Relaxed point defects in SrSmInS3Se (Pnma)

Each is one defect in a periodic cell, named by the atoms that it adds and removes. Nearby atoms may have rearranged, and its site needn't be the most stable one. Unless it was free, the lattice is the bulk crystal's, which may come from another functional.

One interstitial In atom (In13S36Se12Sm12Sr12, charge +2, atomic moments summing to 0.6 μB), loosely relaxed in r2SCAN+rVV10:
85
Lattice="11.4789 0 0 0 12.109 0 0 0 14.4493" pbc="T T T"
In 0.617 9.081 0.036
Se 1.686 3.023 0.172
Se 1.857 6.81 0.184
Se 1.86 11.345 0.187
S 5.044 3.027 1.307
S 5.071 7.056 1.309
S 5.074 11.108 1.31
Sm 6.96 9.081 1.443
Sm 6.962 1.023 1.462
Sm 6.959 5.031 1.462
In 10.797 3.032 1.661
In 10.609 6.838 1.847
In 10.635 11.34 1.874
Sr 3.127 1.032 2.434
Sr 3.124 5.024 2.432
Sr 3.255 9.083 2.476
S 8.462 3.028 2.739
S 0.193 9.086 2.711
S 8.377 11.094 2.844
S 8.366 7.068 2.85
S 0.123 1.096 3.171
S 0.116 4.979 3.158
S 5.81 1.009 4.154
S 5.809 5.045 4.154
S 5.807 9.082 4.172
S 2.713 3.03 4.593
S 2.695 7.075 4.572
S 2.696 11.092 4.572
Sr 8.75 1.033 4.978
Sr 8.75 5.022 4.977
Sr 8.678 9.082 5.037
In 5.092 3.028 5.587
In 5.071 7.051 5.601
In 5.071 11.112 5.601
Sm 1.221 1.017 5.83
Sm 1.216 5.041 5.824
S 10.791 7.127 5.889
Sm 1.279 9.083 5.899
S 10.792 11.041 5.889
S 10.753 3.028 5.966
Se 7.391 3.029 7.112
Se 7.406 7.058 7.128
Se 7.407 11.109 7.128
Se 4.09 1.014 7.359
Se 4.09 5.039 7.361
Se 4.074 9.081 7.373
S 0.709 1.009 8.507
S 0.709 5.043 8.503
Sm 10.207 7.024 8.607
S 0.712 9.082 8.632
Sm 10.207 11.138 8.608
Sm 10.264 3.026 8.67
In 6.398 1.03 8.905
In 6.396 5.024 8.904
In 6.419 9.082 8.92
Sr 2.706 3.027 9.529
Sr 2.793 7.003 9.475
Sr 2.795 11.161 9.475
S 8.755 1.026 9.914
S 8.754 5.024 9.909
S 8.806 9.08 9.917
S 5.653 3.026 10.345
S 5.689 7.052 10.334
S 5.691 11.111 10.335
S 11.291 6.843 11.265
S 11.287 11.317 11.267
S 11.359 3.024 11.404
S 3.108 9.082 11.632
S 3.04 1.022 11.713
S 3.04 5.028 11.713
In 0.619 9.08 11.675
Sr 8.392 3.026 12.104
Sr 8.36 7.052 12.086
Sr 8.365 11.102 12.096
In 0.733 1.083 12.83
In 0.733 4.967 12.827
Sm 4.515 3.026 13.028
Sm 4.519 7.038 13.023
Sm 4.519 11.125 13.024
S 6.457 1.021 13.193
S 6.454 5.033 13.191
S 6.393 9.083 13.162
Se 9.488 9.049 14.265
Se 9.841 0.956 14.386
Se 9.837 5.074 14.377

S in place of one Sr atom (In12S37Se12Sm12Sr11, charge +2), loosely relaxed in r2SCAN+rVV10:
84
Lattice="11.4789 0 0 0 12.109 0 0 0 14.4493" pbc="T T T"
Se 1.642 7.055 0.106
Se 1.762 2.789 0.341
Se 1.758 11.338 0.348
S 5 3.089 1.301
S 5.016 7.065 1.323
S 4.999 11.037 1.299
Sm 6.925 5.039 1.473
Sm 6.922 9.093 1.476
Sm 6.698 1.008 1.606
In 10.645 3.155 1.551
In 10.648 10.978 1.55
S 2.092 1.008 1.743
In 10.855 7.065 1.7
Sr 3.099 5.01 2.422
Sr 3.097 9.116 2.426
S 8.445 2.961 2.714
S 8.485 7.067 2.661
S 8.451 11.169 2.716
S 0.377 1.01 2.895
S 0.097 5.004 3.045
S 0.095 9.125 3.045
S 5.833 5.051 4.164
S 5.833 9.078 4.164
S 5.828 1.011 4.255
S 2.711 3.04 4.561
S 2.706 7.062 4.555
S 2.715 11.09 4.563
Sr 8.775 5.032 4.905
Sr 8.777 9.095 4.906
Sr 8.649 1.01 5.066
In 5.034 3.037 5.597
In 5.074 7.064 5.597
In 5.037 11.095 5.599
Sm 1.375 1.012 5.837
Sm 1.222 5.023 5.78
Sm 1.222 9.102 5.779
S 10.79 2.948 5.856
S 10.764 7.062 5.853
S 10.792 11.182 5.854
Se 7.41 3.052 7.135
Se 7.417 7.065 7.113
Se 7.412 11.078 7.138
Se 4.094 1.008 7.432
Se 4.097 5.054 7.397
Se 4.094 9.076 7.396
S 0.731 1.008 8.537
S 0.701 5.043 8.48
Sm 10.207 7.064 8.544
S 0.701 9.082 8.481
Sm 10.262 3.023 8.59
Sm 10.262 11.102 8.589
In 6.446 1.008 8.904
In 6.408 5.047 8.902
In 6.411 9.075 8.898
Sr 2.701 7.063 9.545
Sr 2.726 3.028 9.564
Sr 2.728 11.097 9.562
S 8.82 1.007 9.93
S 8.786 5.042 9.901
S 8.785 9.085 9.903
S 5.689 3.019 10.364
S 5.645 7.062 10.358
S 5.69 11.104 10.361
S 11.363 7.061 11.192
S 11.424 3.089 11.341
S 11.422 11.034 11.339
S 3.018 1.006 11.84
S 3.007 4.997 11.874
S 3.006 9.128 11.876
Sr 8.387 7.064 12.037
Sr 8.432 3.036 12.085
Sr 8.435 11.091 12.088
In 0.592 1.006 12.574
In 0.604 5.188 12.644
In 0.603 8.933 12.64
Sm 4.631 3.009 13.043
Sm 4.636 11.118 13.04
Sm 4.548 7.061 13.064
S 6.503 5.067 13.19
S 6.503 9.057 13.191
S 6.548 1.01 13.263
Se 9.896 5.049 14.229
Se 9.902 9.082 14.229
Se 9.986 1.013 14.295

S in place of one Sr atom (In12S37Se12Sm12Sr11, charge -2), loosely relaxed in r2SCAN+rVV10:
84
Lattice="11.4789 0 0 0 12.109 0 0 0 14.4493" pbc="T T T"
Se 1.574 3.064 0.044
Se 1.665 7.032 0.139
Se 1.581 11.035 0.072
S 5.057 3.09 1.224
S 4.986 7.032 1.303
S 4.984 11.049 1.283
Sm 6.963 5.042 1.378
Sm 6.898 9.061 1.413
Sm 6.791 0.998 1.47
In 10.804 2.971 1.643
In 10.82 7.031 1.649
In 10.724 11.016 1.572
Sr 3.004 9.157 2.332
Sr 3.032 4.923 2.372
S 8.36 11.052 2.647
S 8.412 3.02 2.665
S 8.455 7.06 2.685
S 11.227 0.882 3.049
S 0.068 5.015 3.095
S 0.047 9.057 3.08
S 2.51 2.209 3.373
S 5.856 5.046 4.148
S 5.904 0.952 4.197
S 5.809 9.045 4.164
S 2.682 7.065 4.53
S 2.743 11 4.61
Sr 8.794 0.974 4.857
Sr 8.79 5.047 4.852
Sr 8.754 9.087 4.866
S 2.981 3.264 5.065
Sm 1.206 1.001 5.422
In 5.412 2.959 5.61
In 5.042 7.039 5.588
In 5.078 11.072 5.604
Sm 1.118 5.135 5.824
Sm 1.207 9.099 5.784
S 10.776 3.053 5.869
S 10.755 11.077 5.895
S 10.7 7.097 5.959
Se 7.545 3.067 7.137
Se 7.411 7.032 7.121
Se 7.472 11.039 7.114
Se 4.254 0.968 7.445
Se 4.089 5.094 7.427
Se 4.11 9.058 7.41
S 0.78 1 8.327
S 0.71 5.061 8.527
S 0.725 9.06 8.505
Sm 10.315 3 8.619
Sm 10.295 11.099 8.618
Sm 10.244 7.06 8.689
In 6.421 5.057 8.927
In 6.433 9.06 8.887
In 6.436 0.944 8.953
Sr 2.726 3 9.492
Sr 2.715 11.104 9.519
Sr 2.721 7.062 9.557
S 8.801 0.994 9.915
S 8.799 5.023 9.939
S 8.797 9.079 9.935
S 5.697 3.016 10.337
S 5.692 7.064 10.354
S 5.696 11.049 10.375
S 11.404 2.999 11.275
S 11.408 11.101 11.286
S 11.414 7.055 11.383
S 3.021 0.995 11.726
S 3.048 5.026 11.715
S 3.045 9.072 11.729
Sr 8.445 3.009 12.126
Sr 8.428 7.053 12.13
Sr 8.436 11.082 12.127
In 0.65 0.995 12.784
In 0.676 4.993 12.786
In 0.682 9.108 12.8
Sm 4.516 3.007 13.019
Sm 4.494 7.047 13.029
S 6.445 5.051 13.114
S 6.428 9.054 13.149
Sm 4.495 11.096 13.05
S 6.432 0.985 13.161
Se 9.767 0.987 14.231
Se 9.765 5.044 14.316
Se 9.752 9.043 14.287

S in place of one Sr atom (In12S37Se12Sm12Sr11, charge -4), loosely relaxed in r2SCAN+rVV10:
84
Lattice="11.4789 0 0 0 12.109 0 0 0 14.4493" pbc="T T T"
Se 1.506 3.237 0.063
Se 1.51 10.885 0.059
Se 1.686 7.058 0.189
S 3.709 1.009 0.518
S 5.05 7.066 1.33
S 5.092 3.454 1.407
Sm 7.068 5.122 1.375
Sm 7.071 9.007 1.367
S 5.099 10.681 1.415
Sm 6.226 1.011 1.592
In 10.767 11.134 1.645
In 10.768 2.98 1.654
In 10.828 7.062 1.66
Sr 2.988 5.032 2.344
Sr 2.991 9.1 2.342
S 8.381 2.981 2.613
S 8.385 11.147 2.612
S 8.499 7.064 2.8
S 0.018 1.002 3.108
S 0.031 5.025 3.116
S 0.037 9.094 3.115
S 5.852 5.087 4.241
S 5.854 9.044 4.24
S 5.876 1.009 4.36
S 2.717 3.076 4.589
S 2.705 7.064 4.574
S 2.718 11.054 4.588
Sr 8.834 1.008 4.779
Sr 8.774 5.004 4.886
Sr 8.771 9.122 4.886
Sm 1.262 1.008 5.635
In 5.036 3.067 5.62
In 5.09 7.067 5.636
In 5.036 11.062 5.62
Sm 1.202 5.042 5.787
Sm 1.201 9.085 5.786
S 10.751 3.032 5.933
S 10.751 11.094 5.932
S 10.731 7.063 5.952
Se 7.426 3.052 7.14
Se 7.427 11.085 7.14
Se 7.461 7.066 7.167
Se 4.071 1.007 7.436
Se 4.076 5.071 7.435
Se 4.076 9.053 7.439
S 0.718 1.008 8.405
S 0.702 5.063 8.505
S 0.702 9.062 8.504
Sm 10.254 3.012 8.66
Sm 10.231 7.063 8.669
Sm 10.253 11.114 8.658
In 6.391 1.008 8.924
In 6.42 5.021 8.938
In 6.42 9.105 8.938
Sr 2.682 3.035 9.573
Sr 2.691 7.063 9.612
Sr 2.682 11.092 9.572
S 8.771 1.008 9.937
S 8.791 5.036 9.961
S 8.789 9.09 9.962
S 5.672 7.062 10.337
S 5.661 3.011 10.367
S 5.661 11.115 10.366
S 11.398 3.025 11.277
S 11.396 11.103 11.274
S 11.406 7.067 11.375
S 2.992 1.007 11.643
S 3.057 5.038 11.763
S 3.057 9.087 11.76
Sr 8.404 7.062 12.136
Sr 8.449 3.024 12.182
Sr 8.445 11.105 12.181
In 0.724 1.007 12.803
In 0.663 5.03 12.781
In 0.663 9.101 12.777
S 6.446 5.056 13.12
Sm 4.519 7.063 13.069
S 6.447 9.065 13.118
S 6.585 1.012 13.219
Sm 4.467 2.916 13.196
Sm 4.468 11.207 13.199
Se 9.95 1.012 14.215
Se 9.735 5.13 14.314
Se 9.743 9.015 14.311

S in place of one Sr atom (In12S37Se12Sm12Sr11, charge +1, atomic moments summing to 0.7 μB), relaxed in r2SCAN+rVV10:
84
Lattice="11.4789 0 0 0 12.109 0 0 0 14.4493" pbc="T T T"
Se 1.637 6.922 0.112
Se 1.645 10.963 0.076
Se 1.731 2.795 0.353
S 5.005 3.094 1.289
S 5.018 7.078 1.313
S 5.002 11.043 1.307
Sm 6.952 9.103 1.446
In 10.617 3.161 1.546
Sm 6.93 5.052 1.452
In 10.762 10.957 1.499
Sm 6.72 1 1.581
In 10.836 7.057 1.686
S 2.139 1.293 1.937
Sr 3.098 5.013 2.423
Sr 3.061 9.142 2.367
S 8.425 2.979 2.728
S 8.47 7.059 2.686
S 8.513 11.176 2.685
S 0.358 1.048 2.893
S 0.088 4.999 3.06
S 0.091 9.087 3.065
S 5.84 1.02 4.242
S 5.836 5.05 4.158
S 5.844 9.09 4.15
S 2.711 7.072 4.546
S 2.706 11.109 4.544
S 2.723 3.073 4.625
Sr 8.779 5.042 4.909
Sr 8.789 9.105 4.884
Sr 8.673 1.012 5.035
In 5.066 3.041 5.61
In 5.085 7.072 5.579
In 5.034 11.101 5.569
Sm 1.353 1.02 5.835
Sm 1.21 5.051 5.799
Sm 1.225 9.111 5.764
S 10.784 2.972 5.894
S 10.759 7.073 5.884
S 10.792 11.182 5.855
Se 7.424 3.054 7.137
Se 7.425 7.068 7.105
Se 7.412 11.087 7.122
Se 4.095 1.004 7.425
Se 4.109 5.059 7.392
Se 4.099 9.08 7.379
S 0.733 1.016 8.534
S 0.714 5.05 8.515
S 0.707 9.089 8.465
Sm 10.279 3.028 8.633
Sm 10.228 7.073 8.588
Sm 10.257 11.109 8.593
In 6.438 0.998 8.908
In 6.431 5.052 8.9
In 6.403 9.083 8.899
Sr 2.714 7.064 9.543
Sr 2.732 3.023 9.569
Sr 2.716 11.093 9.561
S 8.812 1.012 9.934
S 8.807 5.043 9.93
S 8.775 9.092 9.898
S 5.669 7.053 10.345
S 5.697 3.02 10.354
S 5.678 11.105 10.361
S 11.375 7.161 11.263
S 11.387 11.035 11.287
S 11.444 3.046 11.419
S 3.033 1.005 11.812
S 3.017 4.994 11.832
S 3.057 9.063 11.762
Sr 8.436 3.019 12.113
Sr 8.394 7.079 12.064
Sr 8.427 11.087 12.106
In 0.592 5.215 12.611
In 0.638 0.887 12.672
In 0.696 9.068 12.777
Sm 4.616 3 13.032
Sm 4.534 7.051 13.046
Sm 4.553 11.086 13.061
S 6.509 0.988 13.245
S 6.486 5.06 13.172
S 6.467 9.065 13.174
Se 9.841 5.047 14.246
Se 9.947 1.009 14.294
Se 9.804 9.026 14.265

S in place of one Sr atom (In12S37Se12Sm12Sr11, charge -1, atomic moments summing to 0.7 μB), loosely relaxed in r2SCAN+rVV10:
84
Lattice="11.4789 0 0 0 12.109 0 0 0 14.4493" pbc="T T T"
Se 1.563 3.088 0.014
Se 1.663 7.043 0.145
Se 1.612 11.042 0.072
S 5.022 3.075 1.264
S 5.01 7.052 1.305
S 5.015 11.049 1.294
Sm 6.949 5.039 1.401
Sm 6.943 9.084 1.415
Sm 6.796 1.003 1.482
In 10.762 3.047 1.571
In 10.795 11.027 1.566
In 10.819 7.049 1.658
Sr 3.004 4.952 2.314
Sr 3.022 9.156 2.33
S 8.426 3.009 2.681
S 8.455 7.058 2.699
S 8.458 11.118 2.675
S 11.429 0.992 3.044
S 0.066 5.013 3.095
S 0.061 9.072 3.094
S 2.43 2.031 3.195
S 5.84 5.027 4.145
S 5.83 9.059 4.15
S 5.895 0.982 4.208
S 2.692 7.058 4.513
S 2.726 10.995 4.614
S 2.879 3.209 4.825
Sr 8.8 1 4.898
Sr 8.788 5.036 4.867
Sr 8.766 9.09 4.876
Sm 1.255 0.947 5.626
In 5.348 2.978 5.642
In 5.052 7.043 5.565
In 5.076 11.075 5.581
Sm 1.132 5.13 5.822
Sm 1.217 9.071 5.794
S 10.81 3.025 5.893
S 10.769 11.092 5.917
S 10.703 7.083 5.963
Se 7.54 3.053 7.143
Se 7.392 7.02 7.115
Se 7.446 11.056 7.119
Se 4.064 4.991 7.326
Se 4.182 0.99 7.391
Se 4.102 9.04 7.396
S 0.767 0.989 8.41
S 0.71 5.058 8.53
S 0.72 9.065 8.513
Sm 10.297 2.999 8.637
Sm 10.276 11.097 8.645
Sm 10.249 7.061 8.698
In 6.424 0.948 8.933
In 6.43 5.044 8.917
In 6.422 9.055 8.889
Sr 2.71 3.003 9.529
Sr 2.714 11.089 9.545
Sr 2.716 7.056 9.556
S 8.786 0.994 9.928
S 8.798 5.025 9.943
S 8.783 9.076 9.937
S 5.681 3.011 10.316
S 5.668 7.043 10.332
S 5.679 11.061 10.358
S 11.392 3.004 11.282
S 11.398 11.097 11.306
S 11.407 7.063 11.385
S 3.028 0.994 11.738
S 3.051 5.03 11.718
S 3.052 9.067 11.737
Sr 8.439 3.012 12.13
Sr 8.42 7.054 12.128
Sr 8.433 11.085 12.135
In 0.654 1.001 12.771
In 0.674 5.01 12.771
In 0.69 9.107 12.804
Sm 4.509 3.009 13.036
Sm 4.499 7.044 13.033
S 6.438 5.039 13.131
S 6.433 9.054 13.148
Sm 4.508 11.096 13.058
S 6.437 0.999 13.173
Se 9.794 0.992 14.27
Se 9.75 5.069 14.312
Se 9.761 9.053 14.3

S in place of one Sr atom (In12S37Se12Sm12Sr11, charge -3, atomic moments summing to 0.7 μB), loosely relaxed in r2SCAN+rVV10:
84
Lattice="11.4789 0 0 0 12.109 0 0 0 14.4493" pbc="T T T"
Se 1.552 3.194 0.062
Se 1.553 10.929 0.062
Se 1.671 7.06 0.171
S 3.779 1.007 0.808
S 5.039 7.064 1.32
S 5.041 3.392 1.352
Sm 7.046 5.107 1.385
Sm 7.048 9.022 1.38
S 5.045 10.739 1.361
Sm 6.371 1.012 1.615
In 10.771 2.984 1.652
In 10.813 7.063 1.655
In 10.772 11.134 1.651
Sr 2.975 5.03 2.348
Sr 2.977 9.097 2.348
S 8.372 2.982 2.622
S 8.373 11.146 2.621
S 8.477 7.065 2.774
S 11.475 1.005 3.109
S 0.025 5.027 3.106
S 0.029 9.095 3.108
S 5.841 5.073 4.202
S 5.842 9.054 4.201
S 5.869 1.009 4.347
S 2.713 3.073 4.58
S 2.697 7.064 4.567
S 2.712 11.055 4.579
Sr 8.824 1.009 4.814
Sr 8.768 5.009 4.886
Sr 8.765 9.118 4.888
Sm 1.259 1.008 5.637
In 5.03 3.063 5.616
In 5.086 7.065 5.61
In 5.028 11.064 5.615
Sm 1.2 5.038 5.791
Sm 1.199 9.089 5.791
S 10.747 3.034 5.933
S 10.731 7.063 5.948
S 10.746 11.093 5.933
Se 7.417 3.053 7.139
Se 7.445 7.064 7.146
Se 7.416 11.081 7.14
Se 4.075 1.007 7.437
Se 4.083 5.072 7.423
Se 4.082 9.057 7.425
S 0.719 1.009 8.415
S 0.708 5.062 8.511
S 0.707 9.064 8.511
Sm 10.255 3.016 8.656
Sm 10.237 7.063 8.669
Sm 10.255 11.111 8.655
In 6.397 1.009 8.916
In 6.419 5.027 8.929
In 6.418 9.102 8.929
Sr 2.688 3.03 9.565
Sr 2.701 7.065 9.603
Sr 2.688 11.098 9.564
S 8.774 1.008 9.936
S 8.788 5.039 9.961
S 8.787 9.086 9.959
S 5.68 7.064 10.342
S 5.663 3.011 10.371
S 5.663 11.117 10.371
S 11.402 3.023 11.288
S 11.403 11.104 11.288
S 11.412 7.065 11.38
S 3.003 1.008 11.693
S 3.068 5.031 11.759
S 3.067 9.096 11.759
Sr 8.415 7.063 12.138
Sr 8.448 3.02 12.17
Sr 8.447 11.107 12.168
In 0.694 1.008 12.797
In 0.68 5.023 12.782
In 0.679 9.105 12.781
S 6.443 5.046 13.127
Sm 4.519 7.063 13.057
S 6.443 9.083 13.126
S 6.55 1.008 13.226
Sm 4.481 2.929 13.15
Sm 4.478 11.198 13.155
Se 9.928 1.008 14.239
Se 9.755 5.095 14.315
Se 9.756 9.034 14.312

S in place of one Sm atom (In12S37Se12Sm11Sr12, charge +1), loosely relaxed in r2SCAN+rVV10:
84
Lattice="11.4789 0 0 0 12.109 0 0 0 14.4493" pbc="T T T"
Se 9.873 1.003 0.051
Se 1.619 7.053 0.147
Se 1.617 3.011 0.198
Se 1.612 11.1 0.196
S 5.006 3.017 1.268
S 4.986 7.057 1.289
S 5.007 11.101 1.266
Sm 6.94 1.004 1.439
Sm 6.916 5.042 1.442
Sm 6.912 9.074 1.44
In 10.728 3.188 1.573
In 10.727 10.924 1.572
In 10.785 7.058 1.68
Sr 3.026 5.024 2.343
Sr 3.027 9.093 2.341
Sr 3.058 1.002 2.403
S 8.434 3.029 2.716
S 8.414 7.061 2.698
S 8.433 11.085 2.716
S 0.034 5.044 3.135
S 0.036 9.071 3.136
S 0.062 1.006 3.203
S 5.73 1.005 4.102
S 5.795 9.093 4.149
S 5.793 5.022 4.152
S 2.641 3.009 4.528
S 2.641 11.109 4.529
S 2.698 7.061 4.555
Sr 8.756 5.07 4.876
Sr 8.76 9.048 4.878
Sr 8.51 1.002 4.96
S 0.576 1.012 5.258
In 4.977 3.019 5.576
In 5.073 7.058 5.59
In 4.978 11.097 5.572
Sm 1.272 5.01 5.773
Sm 1.27 9.112 5.776
S 10.792 2.702 5.857
S 10.784 7.059 5.928
S 10.797 11.419 5.86
Se 7.604 3.13 7.095
Se 7.418 7.057 7.102
Se 7.603 10.987 7.096
Se 4.335 0.999 7.395
Se 4.097 5.035 7.364
Se 4.095 9.08 7.363
S 0.766 1.004 8.455
S 0.694 5.009 8.463
S 0.696 9.109 8.464
Sm 10.248 7.06 8.645
Sm 10.318 2.957 8.704
Sm 10.318 11.158 8.704
In 6.472 1.003 8.938
In 6.466 5.042 8.888
In 6.465 9.071 8.886
Sr 2.716 2.991 9.5
Sr 2.693 7.061 9.54
Sr 2.716 11.126 9.501
S 8.783 1.002 9.988
S 8.815 5.036 9.953
S 8.813 9.081 9.955
S 5.698 3.045 10.33
S 5.668 7.058 10.309
S 5.701 11.071 10.328
S 11.414 7.056 11.339
S 11.393 3.01 11.405
S 11.393 11.108 11.408
S 3.027 5.025 11.745
S 3.025 9.092 11.748
S 3.047 1.003 11.762
Sr 8.439 3.049 12.14
Sr 8.417 7.059 12.099
Sr 8.439 11.068 12.14
In 0.702 1.005 12.83
In 0.676 5.052 12.787
In 0.674 9.061 12.786
Sm 4.549 3.022 12.987
Sm 4.518 7.059 13.001
Sm 4.552 11.094 12.986
S 6.504 1.005 13.169
S 6.448 5.052 13.172
S 6.448 9.064 13.171
Se 9.771 5.087 14.312
Se 9.768 9.036 14.31

S in place of one Sm atom (In12S37Se12Sm11Sr12, charge -1), loosely relaxed in r2SCAN+rVV10:
84
Lattice="11.4789 0 0 0 12.109 0 0 0 14.4493" pbc="T T T"
Se 1.655 3.027 0.071
Se 1.656 7.076 0.117
Se 1.659 11.105 0.093
S 4.988 3.03 1.283
S 4.995 7.076 1.276
S 4.986 11.113 1.278
Sm 6.915 1.02 1.448
Sm 6.917 5.054 1.434
Sm 6.921 9.102 1.437
In 10.782 3.02 1.63
In 10.794 11.156 1.645
In 10.822 7.105 1.671
Sr 3.001 9.084 2.311
Sr 3.02 5.043 2.351
Sr 2.96 1.041 2.464
S 8.407 3.058 2.661
S 8.439 7.074 2.66
S 8.425 11.114 2.7
S 0.016 1.039 3.028
S 0.054 5.063 3.062
S 0.046 9.137 3.129
S 5.858 1.011 4.149
S 5.848 5.072 4.132
S 5.842 9.082 4.138
S 2.709 3.078 4.516
S 2.684 7.077 4.539
S 2.706 11.055 4.454
Sr 8.877 1.101 4.856
Sr 8.789 5.073 4.894
Sr 8.797 9.063 4.854
In 4.994 3.039 5.519
In 5.048 7.058 5.545
In 5.021 11.112 5.516
Sm 1.187 4.956 5.777
Sm 1.298 9.143 5.834
S 10.789 7.126 5.934
S 10.688 3.112 5.955
S 10.925 11.342 6.048
S 1.323 0.116 6.597
Se 7.588 11.042 7.037
Se 7.341 3.039 7.092
Se 7.407 7.067 7.096
Se 4.105 9.085 7.345
Se 4.171 0.967 7.376
Se 4.061 5.082 7.37
S 0.701 0.963 8.515
S 0.705 5.038 8.519
S 0.69 9.067 8.542
Sm 10.187 3.078 8.578
Sm 10.26 7.042 8.641
Sm 10.185 11.045 8.742
In 6.412 1.027 8.869
In 6.381 5.042 8.873
In 6.445 9.07 8.855
Sr 2.723 3.029 9.488
Sr 2.693 7.057 9.528
Sr 2.721 11.069 9.468
S 8.766 1.02 9.915
S 8.749 5.05 9.923
S 8.769 9.031 9.975
S 5.656 3.033 10.342
S 5.656 7.068 10.315
S 5.7 11.082 10.296
S 11.415 2.97 11.254
S 11.389 7.041 11.36
S 11.364 11.083 11.359
S 3.017 0.992 11.692
S 3.019 5.043 11.719
S 3.024 9.08 11.717
Sr 8.421 3.022 12.114
Sr 8.406 11.103 12.146
Sr 8.43 7.045 12.151
In 0.657 0.997 12.779
In 0.651 4.994 12.75
In 0.668 9.069 12.791
Sm 4.482 3.014 13.009
Sm 4.502 7.063 12.995
Sm 4.49 11.104 13
S 6.416 1.007 13.163
S 6.425 5.042 13.162
S 6.434 9.081 13.166
Se 9.758 1.017 14.23
Se 9.813 5.021 14.281
Se 9.808 9.094 14.329

S in place of one Sm atom (In12S37Se12Sm11Sr12, charge -3), loosely relaxed in r2SCAN+rVV10:
84
Lattice="11.4789 0 0 0 12.109 0 0 0 14.4493" pbc="T T T"
Se 1.687 3.014 0.091
Se 1.684 7.047 0.095
Se 1.675 11.088 0.071
S 4.995 3.003 1.274
S 4.998 7.056 1.269
S 4.993 11.09 1.282
Sm 6.922 5.03 1.442
Sm 6.928 9.083 1.447
Sm 6.928 1.002 1.456
In 10.802 2.995 1.63
In 10.841 7.041 1.634
In 10.81 11.125 1.616
Sr 3.036 5.028 2.366
Sr 3.039 9.055 2.384
Sr 2.986 0.969 2.506
S 8.422 3.033 2.645
S 8.458 7.073 2.611
S 8.439 11.085 2.654
S 0.03 1.003 3.017
S 0.086 5.014 3.038
S 0.073 9.076 3.035
S 5.776 5.047 4.108
S 5.857 9.026 4.134
S 5.902 0.976 4.155
S 2.794 3.042 4.483
S 2.748 11.025 4.523
S 2.636 6.997 4.57
Sr 8.944 1.005 4.868
Sr 8.635 5.159 4.889
Sr 8.828 9.074 4.89
In 5.043 11.073 5.538
In 5.037 2.971 5.594
In 4.996 7.04 5.555
Sm 1.14 4.744 5.844
Sm 1.201 9.144 5.786
S 10.378 3.26 5.894
S 10.778 7.039 5.906
S 10.756 11.049 5.91
S 1.551 1.917 6.846
Se 7.302 3.093 7.089
Se 7.378 7.064 7.11
Se 7.465 10.961 7.063
Se 4.056 5.082 7.389
Se 4.071 9.038 7.384
Se 4.337 0.88 7.486
S 0.708 9.071 8.518
Sm 10.212 11.046 8.526
S 0.699 1.018 8.564
Sm 10.278 3.065 8.578
S 0.688 5.087 8.576
Sm 10.247 7.056 8.597
In 6.475 0.992 8.902
In 6.385 5.026 8.869
In 6.418 9.078 8.866
Sr 2.753 2.993 9.401
Sr 2.694 7.056 9.514
Sr 2.73 11.083 9.492
S 8.806 1.007 9.878
S 8.768 5.04 9.909
S 8.789 9.058 9.93
S 5.68 7.058 10.335
S 5.688 3.034 10.377
S 5.712 11.046 10.384
S 11.385 3.04 11.345
S 11.417 11.14 11.268
S 11.397 7.078 11.353
S 3.034 0.995 11.705
S 3.035 5.035 11.705
S 3.033 9.075 11.715
Sr 8.417 3.02 12.087
Sr 8.438 7.053 12.11
Sr 8.43 11.096 12.084
In 0.66 9.116 12.75
In 0.669 1.025 12.765
In 0.678 5.038 12.769
Sm 4.489 3.01 12.996
Sm 4.507 7.052 12.99
Sm 4.509 11.094 13.004
S 6.436 0.997 13.171
S 6.444 5.041 13.175
S 6.45 9.061 13.182
Se 9.769 1.004 14.208
Se 9.811 5.045 14.288
Se 9.819 9.111 14.262

S in place of one Sm atom (In12S37Se12Sm11Sr12, charge -2, atomic moments summing to 0.7 μB), loosely relaxed in r2SCAN+rVV10:
84
Lattice="11.4789 0 0 0 12.109 0 0 0 14.4493" pbc="T T T"
Se 1.679 3.016 0.091
Se 1.677 7.045 0.103
Se 1.667 11.085 0.071
S 5.001 3.006 1.275
S 5.006 7.047 1.27
S 4.998 11.087 1.28
Sm 6.935 5.023 1.44
Sm 6.934 9.07 1.438
Sm 6.927 0.996 1.456
In 10.81 2.979 1.643
In 10.836 7.028 1.65
In 10.802 11.113 1.632
Sr 3.03 5.03 2.341
Sr 3.037 9.058 2.368
Sr 2.984 0.97 2.483
S 8.459 7.055 2.642
S 8.431 3.017 2.668
S 8.428 11.073 2.661
S 0.035 0.987 3.028
S 0.072 9.062 3.047
S 0.076 5.001 3.078
S 5.842 5.056 4.128
S 5.854 9.029 4.123
S 5.888 0.982 4.158
S 2.781 3.052 4.466
S 2.725 11.031 4.507
S 2.664 7.007 4.553
Sr 8.937 0.969 4.869
Sr 8.769 5.067 4.883
Sr 8.797 9.051 4.898
In 5.06 3.01 5.537
In 5.013 11.064 5.51
In 5.023 7.05 5.551
Sm 1.222 4.842 5.85
Sm 1.203 9.143 5.777
S 10.796 7.019 5.921
S 10.714 11.006 5.938
S 10.592 3.097 5.969
S 1.577 1.811 6.722
Se 7.367 3.071 7.089
Se 7.398 7.053 7.093
Se 7.374 11.054 7.078
Se 4.21 0.968 7.424
Se 4.07 5.064 7.367
Se 4.067 9.043 7.376
S 0.71 1.046 8.51
S 0.707 9.08 8.516
Sm 10.199 3.095 8.649
S 0.691 5.067 8.57
Sm 10.254 7.068 8.617
Sm 10.204 11.05 8.557
In 6.433 1.002 8.887
In 6.393 5.04 8.871
In 6.399 9.079 8.856
Sr 2.721 3.032 9.442
Sr 2.694 7.064 9.517
Sr 2.721 11.09 9.492
S 8.792 1.004 9.891
S 8.753 5.075 9.943
S 8.767 9.071 9.914
S 5.663 7.065 10.324
S 5.683 11.074 10.35
S 5.683 3.039 10.352
S 11.377 3.039 11.344
S 11.419 11.145 11.263
S 11.395 7.079 11.351
S 3.025 1.008 11.699
S 3.031 5.041 11.71
S 3.03 9.08 11.714
Sr 8.414 3.023 12.118
Sr 8.438 7.072 12.129
Sr 8.431 11.102 12.092
In 0.66 9.119 12.749
In 0.664 1.022 12.773
In 0.673 5.044 12.777
Sm 4.491 3.015 13
Sm 4.507 7.058 12.993
Sm 4.496 11.104 13.005
S 6.43 1 13.168
S 6.443 5.045 13.169
S 6.442 9.077 13.167
Se 9.769 1.003 14.22
Se 9.811 5.04 14.303
Se 9.818 9.112 14.271
